Relaxed structures from a DFT study of interstitial N at the (111) twin boundary in MnP-type NiSi

They can include metastable forms and reference structures, such as a clean host or a free molecule. Learned potentials proposed many of the starting structures, and made any amorphous part.

A periodic cell (NNi120Si120), relaxed in r2SCAN with the first 42 atoms held:
241
Lattice="10.3848 6.2326 0 -7.9396 6.2326 0 0 0 25.4229" pbc="T T T"
Ni 0.103 1.314 0
Ni -0.793 5.013 0
Ni 5.316 5.013 0
Ni -1.729 7.547 0
Ni 4.38 7.547 0
Ni 3.484 11.246 0
Si -4.029 7.242 1.133
Si 2.079 7.241 1.133
Si 8.188 7.241 1.133
Ni 2.18 2.553 1.3
Si -0.035 3.245 1.3
Si -2.482 4.264 1.333
Si 3.626 4.264 1.333
Ni 0.349 8.785 1.3
Ni 6.457 8.785 1.3
Si -1.867 9.478 1.3
Si 4.241 9.478 1.3
Si 1.794 10.497 1.333
Ni -4.705 5.041 1.553
Ni 1.403 5.041 1.553
Ni 7.512 5.041 1.553
Si -6.441 6.582 1.653
Si -0.333 6.581 1.653
Si 5.776 6.581 1.653
Si -6.441 6.582 23.769
Si -0.333 6.581 23.769
Si 5.776 6.581 23.769
Ni -4.705 5.041 23.87
Ni 1.403 5.041 23.87
Ni 7.512 5.041 23.87
Ni 2.18 2.553 24.123
Si -0.035 3.245 24.123
Si -2.482 4.264 24.09
Si 3.626 4.264 24.09
Ni 0.349 8.785 24.123
Ni 6.457 8.785 24.123
Si -1.867 9.478 24.123
Si 4.241 9.478 24.123
Si 1.794 10.497 24.09
Si -4.029 7.242 24.29
Si 2.079 7.241 24.29
Si 8.188 7.241 24.29
Ni -2.554 6.247 2.483
Ni 3.555 6.248 2.484
Ni 9.663 6.248 2.483
Ni -1.696 2.527 2.755
Ni -3.529 8.76 2.756
Ni 2.58 8.76 2.756
Si 2.139 2.176 3.502
Si 0.306 8.409 3.501
Si 6.413 8.41 3.501
Ni 0.427 3.696 3.67
Ni -1.405 9.929 3.667
Ni 4.701 9.928 3.673
Si -4.289 5.48 3.808
Si 1.819 5.481 3.806
Si 7.926 5.482 3.806
Si -1.824 4.498 3.887
Si 4.284 4.498 3.885
Si 2.451 10.732 3.884
Ni -6.521 6.242 3.999
Ni -0.413 6.243 4.001
Ni 5.693 6.243 3.999
Si -0.302 1.536 4.243
Si -2.134 7.769 4.242
Si 3.972 7.769 4.248
Ni -4.389 7.479 4.99
Ni 1.717 7.479 4.986
Ni 7.825 7.479 4.984
Ni -3.541 3.738 5.239
Ni 2.569 3.74 5.239
Ni 0.734 9.975 5.237
Si 0.312 3.436 5.956
Si -1.527 9.667 5.951
Si 4.586 9.671 5.959
Ni -1.398 4.963 6.174
Ni 4.704 4.965 6.171
Ni 2.879 11.199 6.167
Si -6.11 6.732 6.316
Si -0.004 6.73 6.313
Si 6.101 6.732 6.31
Si -3.657 5.728 6.387
Si 2.45 5.731 6.389
Si 8.56 5.732 6.389
Ni -0.428 1.263 6.527
Ni -2.258 7.495 6.527
Ni 3.844 7.496 6.536
Si -2.136 2.792 6.745
Si 2.138 9.028 6.744
Si 3.973 2.792 6.753
Ni 1.718 2.489 7.464
Ni -0.121 8.723 7.461
Ni 5.989 8.727 7.468
Ni -5.379 4.992 7.726
Ni 0.732 4.981 7.722
Ni 6.839 4.98 7.712
Si 2.744 10.925 8.449
Si -1.517 4.682 8.462
Si 4.58 4.695 8.457
Ni -3.238 6.211 8.69
Ni 2.859 6.216 8.708
Ni 8.966 6.224 8.704
Si -0.002 1.741 8.794
Si -1.836 7.961 8.811
Si 4.268 7.966 8.816
Si -5.462 6.989 8.927
Si 0.625 6.981 8.89
Si 6.727 6.978 8.881
Ni -2.256 2.531 9.032
Ni 3.857 2.532 9.042
Ni 2.021 8.766 9.028
Si 2.14 4.048 9.213
Si -3.965 4.057 9.206
Si 0.316 10.287 9.199
Ni 5.993 3.708 9.929
Ni 4.138 9.938 9.941
Ni -0.144 3.691 9.986
Ni -7.217 6.224 10.201
Ni -1.121 6.219 10.213
Ni 4.988 6.217 10.218
Si -3.354 5.905 11.048
Si 2.776 5.884 11.048
Si 8.869 5.874 11.038
Ni 1.046 7.427 11.139
Ni 7.115 7.416 11.122
Ni -5.086 7.437 11.224
Si 0.491 1.906 11.377
Si -1.847 2.997 11.411
Si 4.365 3.01 11.384
Ni -4.045 3.696 11.411
Ni 2.091 3.698 11.409
Si -1.174 8.198 11.371
Si 4.912 8.202 11.376
Si 2.478 9.229 11.407
Ni 0.264 9.913 11.408
Si -5.78 5.212 11.576
Si 6.46 5.22 11.576
Si 0.347 5.254 11.579
Ni -1.204 1.196 12.712
N 1.69 2.219 12.711
Ni -1.972 4.929 12.71
Ni 4.165 4.916 12.711
Ni -2.867 7.462 12.711
Ni 3.225 7.457 12.711
Ni 2.325 11.165 12.711
Si -5.779 5.211 13.847
Si 6.46 5.22 13.846
Si 0.347 5.254 13.844
Si 0.492 1.906 14.046
Si -1.847 2.998 14.012
Si 4.365 3.01 14.038
Ni -4.045 3.695 14.011
Ni 2.091 3.698 14.013
Si 4.913 8.201 14.047
Si 2.478 9.23 14.015
Ni 0.263 9.912 14.015
Si -1.174 8.197 14.052
Ni -5.086 7.436 14.198
Ni 1.047 7.426 14.284
Ni 7.116 7.415 14.3
Si -3.353 5.905 14.374
Si 2.777 5.884 14.374
Si 8.869 5.873 14.384
Ni -7.217 6.223 15.222
Ni -1.121 6.219 15.21
Ni 4.989 6.216 15.206
Ni -0.143 3.691 15.437
Ni 5.994 3.707 15.494
Ni 4.139 9.937 15.481
Si 2.141 4.047 16.209
Si -3.965 4.057 16.216
Si 0.316 10.286 16.224
Ni -2.256 2.531 16.389
Ni 3.857 2.532 16.379
Ni 2.022 8.766 16.393
Si -5.461 6.989 16.494
Si 0.625 6.982 16.533
Si 6.728 6.978 16.541
Si -0.002 1.74 16.629
Si -1.836 7.96 16.612
Si 4.267 7.965 16.607
Ni -3.238 6.21 16.733
Ni 2.858 6.216 16.714
Ni 8.966 6.224 16.718
Si -1.516 4.682 16.961
Si 4.58 4.694 16.965
Si 2.745 10.925 16.974
Ni -5.378 4.992 17.697
Ni 0.734 4.981 17.701
Ni 6.839 4.981 17.711
Ni 1.719 2.488 17.959
Ni -0.122 8.723 17.962
Ni 5.99 8.726 17.955
Si -2.135 2.792 18.677
Si 3.973 2.792 18.669
Si 2.139 9.028 18.678
Ni -0.427 1.262 18.896
Ni -2.257 7.494 18.897
Ni 3.845 7.496 18.887
Si -3.656 5.728 19.035
Si 2.451 5.731 19.033
Si 8.561 5.732 19.033
Si -6.11 6.731 19.107
Si -0.003 6.729 19.11
Si 6.101 6.731 19.113
Ni -1.397 4.963 19.249
Ni 4.704 4.964 19.251
Ni 2.879 11.199 19.255
Si 0.312 3.435 19.467
Si -1.527 9.667 19.473
Si 4.586 9.671 19.465
Ni -3.541 3.738 20.184
Ni 2.569 3.74 20.184
Ni 0.734 9.975 20.185
Ni -4.389 7.479 20.433
Ni 1.717 7.479 20.437
Ni 7.825 7.479 20.438
Si -0.302 1.536 21.18
Si -2.134 7.769 21.181
Si 3.972 7.769 21.175
Ni -6.52 6.241 21.423
Ni -0.412 6.242 21.421
Ni 5.694 6.243 21.423
Si -1.823 4.498 21.535
Si 4.284 4.499 21.537
Si 2.452 10.732 21.538
Si -4.289 5.479 21.614
Si 1.82 5.48 21.617
Si 7.927 5.481 21.617
Ni 0.428 3.696 21.754
Ni -1.405 9.928 21.757
Ni 4.702 9.928 21.752
Si 2.139 2.175 21.921
Si 0.306 8.409 21.922
Si 6.413 8.409 21.922
Ni -1.696 2.527 22.668
Ni -3.529 8.76 22.667
Ni 2.58 8.76 22.667
Ni -2.554 6.247 22.939
Ni 3.555 6.247 22.939
Ni 9.663 6.247 22.939

A periodic cell (NNi120Si120), relaxed in r2SCAN with the first 42 atoms held:
241
Lattice="10.3848 6.2326 0 -7.9396 6.2326 0 0 0 25.4229" pbc="T T T"
Ni 0.103 1.314 0
Ni -0.793 5.013 0
Ni 5.316 5.013 0
Ni -1.729 7.547 0
Ni 4.38 7.547 0
Ni 3.484 11.246 0
Si -4.029 7.242 1.133
Si 2.079 7.241 1.133
Si 8.188 7.241 1.133
Ni 2.18 2.553 1.3
Si -0.035 3.245 1.3
Si -2.482 4.264 1.333
Si 3.626 4.264 1.333
Ni 0.349 8.785 1.3
Ni 6.457 8.785 1.3
Si -1.867 9.478 1.3
Si 4.241 9.478 1.3
Si 1.794 10.497 1.333
Ni -4.705 5.041 1.553
Ni 1.403 5.041 1.553
Ni 7.512 5.041 1.553
Si -6.441 6.582 1.653
Si -0.333 6.581 1.653
Si 5.776 6.581 1.653
Si -6.441 6.582 23.769
Si -0.333 6.581 23.769
Si 5.776 6.581 23.769
Ni -4.705 5.041 23.87
Ni 1.403 5.041 23.87
Ni 7.512 5.041 23.87
Ni 2.18 2.553 24.123
Si -0.035 3.245 24.123
Si -2.482 4.264 24.09
Si 3.626 4.264 24.09
Ni 0.349 8.785 24.123
Ni 6.457 8.785 24.123
Si -1.867 9.478 24.123
Si 4.241 9.478 24.123
Si 1.794 10.497 24.09
Si -4.029 7.242 24.29
Si 2.079 7.241 24.29
Si 8.188 7.241 24.29
Ni -2.551 6.244 2.48
Ni 3.557 6.245 2.477
Ni 9.661 6.24 2.482
Ni -1.694 2.523 2.753
Ni -3.523 8.754 2.755
Ni 2.582 8.752 2.752
Si 2.142 2.159 3.492
Si 0.316 8.396 3.501
Si 6.423 8.395 3.496
Ni 0.435 3.686 3.655
Ni -1.397 9.915 3.667
Ni 4.709 9.913 3.655
Si -4.281 5.46 3.799
Si 1.827 5.471 3.801
Si 7.936 5.461 3.806
Si -1.815 4.494 3.879
Si 4.293 4.495 3.87
Si 2.455 10.717 3.881
Ni -6.516 6.222 3.989
Ni -0.405 6.234 3.999
Ni 5.707 6.231 3.989
Si -0.292 1.526 4.228
Si -2.127 7.757 4.242
Si 3.979 7.754 4.231
Ni -4.38 7.457 4.969
Ni 1.728 7.459 4.986
Ni 7.842 7.462 4.973
Ni -3.528 3.725 5.223
Ni 2.576 3.724 5.209
Ni 0.747 9.95 5.239
Si 0.318 3.419 5.933
Si 4.591 9.641 5.931
Si -1.502 9.65 5.957
Ni 4.724 4.946 6.147
Ni -1.389 4.95 6.164
Ni 2.883 11.16 6.166
Si -6.099 6.683 6.285
Si 0.01 6.707 6.314
Si 6.118 6.71 6.291
Si -3.639 5.708 6.378
Si 2.474 5.702 6.391
Si 8.571 5.71 6.382
Ni -0.413 1.241 6.508
Ni -2.25 7.473 6.53
Ni 3.859 7.468 6.515
Si -2.112 2.783 6.727
Si 3.992 2.781 6.688
Si 2.149 8.989 6.751
Ni 1.732 2.447 7.406
Ni 6.019 8.717 7.419
Ni -0.103 8.689 7.47
Ni -5.352 4.933 7.693
Ni 0.751 4.95 7.697
Ni 6.857 4.963 7.722
Si 4.587 4.625 8.426
Si 2.787 10.856 8.446
Si -1.497 4.679 8.457
Ni -3.235 6.174 8.701
Ni 9.019 6.177 8.678
Si 0.031 1.701 8.782
Ni 2.877 6.141 8.759
Si -5.471 6.933 8.835
Si 6.825 7.003 8.804
Si -1.803 7.909 8.818
Si 4.307 7.921 8.772
Ni 3.881 2.464 8.945
Si 0.643 6.932 8.904
Ni -2.197 2.517 9.014
Ni 2.056 8.711 9.049
Si 2.113 3.948 9.165
Si -3.945 4.006 9.202
Si 0.356 10.253 9.198
Ni 6.042 3.665 9.908
Ni 4.173 9.862 9.948
Ni -0.132 3.659 9.952
Ni 5.152 6.183 10.028
Ni -7.19 6.154 10.162
Ni -1.108 6.197 10.245
Si 8.933 5.873 11.045
Si -3.341 5.829 11.058
Si 3.004 5.883 11.088
Ni -5.079 7.352 11.07
Ni 7.181 7.4 11.111
Si 4.308 2.874 11.195
Ni 1.118 7.338 11.155
Si 0.589 1.839 11.353
Si -1.816 2.993 11.412
Ni -4.036 3.613 11.41
Ni 1.898 3.577 11.405
Si 4.937 8.071 11.36
Si -1.143 8.186 11.387
Si 2.524 9.2 11.426
Ni 0.326 9.873 11.41
Si 6.56 5.215 11.529
Si -5.751 5.167 11.573
Si 0.349 5.202 11.588
N 3.596 4.368 11.764
Ni -1.075 1.229 12.729
Ni -1.941 4.945 12.715
Ni -2.915 7.5 12.678
Ni 2.351 11.156 12.717
Ni 3.239 7.451 12.762
Ni 4.314 4.954 13.371
Si -5.754 5.224 13.845
Si 6.544 5.311 13.848
Si 0.361 5.246 13.853
Si 0.654 2.003 14.016
Si -1.783 3.023 14.026
Ni -4.007 3.7 14.021
Si -1.19 8.23 14.012
Si 2.494 9.246 14.033
Ni 0.275 9.941 14.018
Ni 2.094 3.722 14.063
Si 4.945 8.205 14.054
Si 4.29 2.858 14.168
Ni -5.103 7.41 14.316
Ni 1.02 7.465 14.269
Ni 7.176 7.465 14.307
Si -3.331 5.907 14.364
Si 8.908 5.902 14.387
Si 2.733 5.983 14.532
Ni -7.215 6.245 15.207
Ni -1.103 6.251 15.205
Ni 5.045 6.263 15.296
Ni 5.949 3.751 15.444
Ni -0.126 3.731 15.487
Ni 4.155 9.95 15.49
Si -3.961 4.075 16.227
Si 0.304 10.306 16.22
Si 2.156 4.068 16.264
Ni -2.239 2.567 16.402
Ni 2.02 8.789 16.392
Ni 3.865 2.519 16.477
Si 0.63 7.005 16.536
Si 0.003 1.761 16.612
Si -5.491 6.985 16.563
Si 6.761 7.025 16.572
Si -1.831 8.002 16.587
Si 4.287 7.992 16.643
Ni -3.244 6.24 16.72
Ni 8.986 6.241 16.727
Ni 2.863 6.251 16.802
Si -1.521 4.723 16.971
Si 4.58 4.705 17.005
Si 2.763 10.946 16.97
Ni -5.371 4.993 17.727
Ni 0.727 5.01 17.728
Ni 6.841 5.006 17.706
Ni 1.71 2.504 17.983
Ni -0.119 8.745 17.957
Ni 6.003 8.757 17.989
Si -2.125 2.82 18.686
Si 3.97 2.822 18.733
Si 2.14 9.04 18.679
Ni -0.424 1.283 18.899
Ni -2.267 7.524 18.879
Ni 3.848 7.517 18.916
Si -3.651 5.751 19.041
Si 8.563 5.75 19.035
Si 2.448 5.749 19.073
Si -6.112 6.742 19.127
Si -0.009 6.761 19.121
Si 6.104 6.753 19.121
Ni -1.4 4.992 19.258
Ni 4.712 4.988 19.283
Ni 2.874 11.211 19.258
Si 0.304 3.457 19.482
Si -1.519 9.69 19.47
Si 4.579 9.684 19.487
Ni -3.541 3.757 20.19
Ni 2.557 3.756 20.212
Ni 0.734 9.988 20.185
Ni 7.828 7.495 20.44
Ni -4.389 7.489 20.454
Ni 1.717 7.497 20.451
Si -0.302 1.544 21.184
Si -2.135 7.779 21.175
Si 3.977 7.78 21.192
Ni -6.523 6.248 21.43
Ni -0.416 6.255 21.426
Ni 5.697 6.252 21.43
Si -1.822 4.507 21.54
Si 2.452 10.736 21.54
Si 4.285 4.508 21.554
Si -4.287 5.487 21.622
Si 1.814 5.497 21.631
Si 7.928 5.493 21.619
Ni 0.424 3.706 21.765
Ni -1.405 9.939 21.756
Ni 4.703 9.939 21.767
Si 2.132 2.182 21.93
Si 0.302 8.421 21.925
Si 6.415 8.419 21.924
Ni -1.698 2.532 22.669
Ni -3.526 8.763 22.672
Ni 2.578 8.765 22.673
Ni -2.551 6.252 22.943
Ni 3.558 6.254 22.949
Ni 9.665 6.251 22.944

A periodic cell (NNi120Si120), relaxed in r2SCAN with the first 42 atoms held:
241
Lattice="10.3848 6.2326 0 -7.9396 6.2326 0 0 0 25.4229" pbc="T T T"
Ni 0.103 1.314 0
Ni -0.793 5.013 0
Ni 5.316 5.013 0
Ni -1.729 7.547 0
Ni 4.38 7.547 0
Ni 3.484 11.246 0
Si -4.029 7.242 1.133
Si 2.079 7.241 1.133
Si 8.188 7.241 1.133
Ni 2.18 2.553 1.3
Si -0.035 3.245 1.3
Si -2.482 4.264 1.333
Si 3.626 4.264 1.333
Ni 0.349 8.785 1.3
Ni 6.457 8.785 1.3
Si -1.867 9.478 1.3
Si 4.241 9.478 1.3
Si 1.794 10.497 1.333
Ni -4.705 5.041 1.553
Ni 1.403 5.041 1.553
Ni 7.512 5.041 1.553
Si -6.441 6.582 1.653
Si -0.333 6.581 1.653
Si 5.776 6.581 1.653
Si -6.441 6.582 23.769
Si -0.333 6.581 23.769
Si 5.776 6.581 23.769
Ni -4.705 5.041 23.87
Ni 1.403 5.041 23.87
Ni 7.512 5.041 23.87
Ni 2.18 2.553 24.123
Si -0.035 3.245 24.123
Si -2.482 4.264 24.09
Si 3.626 4.264 24.09
Ni 0.349 8.785 24.123
Ni 6.457 8.785 24.123
Si -1.867 9.478 24.123
Si 4.241 9.478 24.123
Si 1.794 10.497 24.09
Si -4.029 7.242 24.29
Si 2.079 7.241 24.29
Si 8.188 7.241 24.29
Ni -2.551 6.249 2.474
Ni 3.554 6.246 2.483
Ni 9.667 6.249 2.475
Ni -1.694 2.524 2.75
Ni -3.529 8.759 2.75
Ni 2.584 8.759 2.752
Si 2.143 2.175 3.501
Si 0.31 8.406 3.493
Si 6.416 8.402 3.494
Ni 0.431 3.692 3.659
Ni -1.402 9.926 3.652
Ni 4.71 9.928 3.66
Si -4.285 5.483 3.8
Si 1.824 5.474 3.803
Si 7.933 5.476 3.796
Si -1.821 4.498 3.864
Si 4.285 4.495 3.884
Si 2.46 10.734 3.874
Ni -6.514 6.242 3.994
Ni -0.407 6.239 3.982
Ni 5.698 6.235 3.993
Si -0.298 1.531 4.233
Si -2.13 7.767 4.226
Si 3.985 7.77 4.238
Ni -4.384 7.479 4.982
Ni 1.734 7.48 4.965
Ni 7.833 7.47 4.971
Ni -3.534 3.736 5.215
Ni 2.57 3.739 5.242
Ni 0.744 9.974 5.216
Si 0.313 3.422 5.939
Si -1.526 9.668 5.926
Si 4.601 9.671 5.944
Ni -1.39 4.958 6.131
Ni 4.715 4.958 6.166
Ni 2.894 11.202 6.154
Si -6.099 6.728 6.308
Si -0.002 6.734 6.269
Si 6.113 6.717 6.298
Si -3.643 5.724 6.373
Si 2.468 5.739 6.378
Si 8.574 5.721 6.377
Ni -0.42 1.251 6.517
Ni -2.255 7.494 6.501
Ni 3.86 7.5 6.525
Si -2.124 2.784 6.706
Si 2.162 9.041 6.71
Si 3.976 2.786 6.752
Ni -0.102 8.744 7.41
Ni 6.008 8.711 7.438
Ni 1.713 2.478 7.457
Ni -5.357 4.978 7.707
Ni 0.739 4.983 7.678
Ni 6.861 4.965 7.699
Si -1.544 4.654 8.399
Si 2.781 10.928 8.447
Si 4.61 4.683 8.452
Ni -3.238 6.209 8.683
Ni 2.887 6.223 8.696
Ni 8.977 6.194 8.697
Si 0.017 1.676 8.801
Si 0.673 7.024 8.764
Si -1.835 7.988 8.758
Si 4.313 7.961 8.811
Si -5.462 6.97 8.907
Si 6.751 6.961 8.866
Ni -2.238 2.499 8.981
Ni 3.864 2.53 9.044
Ni 2.08 8.774 8.977
Si -3.949 4.029 9.187
Si 2.17 4.052 9.15
Si 0.339 10.26 9.191
Ni -0.106 3.665 9.845
Ni 6.009 3.686 9.941
Ni 4.174 9.932 9.948
Ni -1.05 6.223 10.008
Ni -7.207 6.202 10.231
Ni 5.035 6.202 10.203
Si -3.285 5.876 11.027
Ni 1.108 7.438 10.987
Si 2.863 5.885 11.053
Si 8.903 5.862 11.059
Ni 7.163 7.39 11.116
Ni -5.042 7.404 11.163
Si -1.795 2.938 11.33
Ni 2.199 3.638 11.334
Si 0.526 5.255 11.264
Si -1.137 8.129 11.341
Si 0.666 1.976 11.364
Si 4.384 2.947 11.41
Ni -4.014 3.667 11.395
Si 4.944 8.182 11.372
Si 2.503 9.225 11.394
Ni 0.281 9.88 11.397
Si -5.718 5.222 11.578
Si 6.495 5.196 11.576
Ni -1.022 1.227 12.712
Ni -2.114 4.759 12.71
Ni 4.203 4.887 12.71
N -0.253 5.07 12.712
Ni -2.832 7.419 12.711
Ni 3.239 7.454 12.712
Ni 2.36 11.146 12.711
Si -5.717 5.221 13.845
Si 6.496 5.196 13.846
Si 4.384 2.947 14.011
Ni -4.013 3.666 14.028
Si 4.945 8.181 14.05
Si 2.503 9.225 14.028
Ni 0.281 9.878 14.026
Si 0.666 1.975 14.059
Si -1.796 2.938 14.093
Ni 2.199 3.637 14.089
Si -1.137 8.128 14.081
Si 0.526 5.254 14.16
Ni -5.042 7.403 14.259
Ni 7.164 7.389 14.307
Si -3.284 5.876 14.394
Si 2.864 5.884 14.369
Si 8.903 5.861 14.364
Ni 1.109 7.437 14.436
Ni -7.207 6.201 15.192
Ni 5.034 6.202 15.219
Ni -1.05 6.223 15.416
Ni 6.009 3.685 15.482
Ni 4.174 9.931 15.475
Ni -0.106 3.664 15.579
Si -3.949 4.029 16.235
Si 0.339 10.26 16.231
Si 2.17 4.052 16.273
Ni -2.239 2.499 16.441
Ni 3.863 2.53 16.376
Ni 2.079 8.774 16.445
Si -5.463 6.97 16.515
Si 0.017 1.675 16.622
Si 6.751 6.961 16.556
Si 4.313 7.96 16.612
Ni -3.239 6.209 16.739
Ni 2.886 6.223 16.727
Ni 8.976 6.193 16.726
Si 0.672 7.024 16.659
Si -1.836 7.987 16.664
Si -1.544 4.653 17.024
Si 4.61 4.683 16.97
Si 2.781 10.927 16.975
Ni -5.357 4.978 17.715
Ni 0.739 4.983 17.745
Ni 6.86 4.964 17.723
Ni 1.713 2.478 17.966
Ni -0.103 8.744 18.013
Ni 6.008 8.71 17.985
Si -2.124 2.784 18.717
Si 3.976 2.786 18.67
Si 2.162 9.041 18.712
Ni -0.42 1.25 18.907
Ni -2.256 7.493 18.922
Ni 3.86 7.5 18.897
Si -3.643 5.724 19.049
Si 2.467 5.739 19.045
Si 8.574 5.721 19.046
Si -6.099 6.727 19.114
Si 6.112 6.716 19.125
Si -0.003 6.734 19.154
Ni -1.39 4.958 19.291
Ni 4.714 4.958 19.256
Ni 2.893 11.202 19.269
Si 0.312 3.422 19.484
Si -1.527 9.668 19.497
Si 4.601 9.671 19.479
Ni -3.535 3.736 20.207
Ni 2.569 3.74 20.18
Ni 0.743 9.974 20.206
Ni -4.385 7.479 20.44
Ni 1.733 7.48 20.458
Ni 7.832 7.47 20.451
Si -0.298 1.531 21.19
Si -2.131 7.767 21.197
Si 3.984 7.77 21.185
Ni -6.514 6.243 21.428
Ni -0.407 6.238 21.44
Ni 5.698 6.235 21.429
Si 4.285 4.495 21.538
Si 2.461 10.734 21.548
Si -1.821 4.498 21.558
Si -4.285 5.482 21.623
Si 1.824 5.474 21.62
Si 7.932 5.476 21.627
Ni 0.431 3.691 21.765
Ni -1.403 9.926 21.772
Ni 4.71 9.927 21.764
Si 2.144 2.176 21.922
Si 0.31 8.406 21.93
Si 6.416 8.402 21.929
Ni -1.695 2.524 22.673
Ni -3.529 8.759 22.673
Ni 2.584 8.759 22.671
Ni -2.551 6.248 22.949
Ni 3.554 6.245 22.939
Ni 9.667 6.249 22.947
